Relaxed point defects in Tm6Cu16Al7 (Fm-3m)

Each is one defect in a periodic cell, named by the atoms that it adds and removes. Nearby atoms may have rearranged, and its site needn't be the most stable one. Unless it was free, the lattice is the bulk crystal's, which may come from another functional.

One interstitial H atom (Al7Cu16HTm6), relaxed in r2SCAN with the lattice free:
30
Lattice="6.0569 0 -6.0569 -6.0569 -6.0569 0 0 6.0569 -6.0569" pbc="T T T"
Al 3.003 3.001 -12.094
H 6.032 6.029 -12.094
Cu 2.073 2.07 -9.996
Cu 3.934 3.932 -9.996
Tm -0.025 -0.027 -9.517
Al 3.003 -0.027 -9.065
Al -0.025 3.001 -9.065
Al 6.032 3.001 -9.065
Al 3.003 6.029 -9.065
Cu 3.934 2.07 -8.135
Cu 2.073 3.932 -8.135
Cu -1.497 -1.499 -7.509
Cu 1.447 -1.499 -7.509
Cu -1.497 1.444 -7.509
Cu 1.447 1.444 -7.509
Tm -0.025 -3.508 -6.037
Tm -3.506 -0.027 -6.037
Al -0.025 -0.027 -6.037
Tm 3.456 -0.027 -6.037
Al 3.003 3.001 -6.037
Tm -0.025 3.453 -6.037
Cu -1.497 -1.499 -4.565
Cu 1.447 -1.499 -4.565
Cu -1.497 1.444 -4.565
Cu 1.447 1.444 -4.565
Cu -2.123 -3.987 -3.939
Cu -3.984 -2.125 -3.939
Tm -0.025 -0.027 -2.556
Cu -3.984 -3.987 -2.078
Cu -2.123 -2.125 -2.078
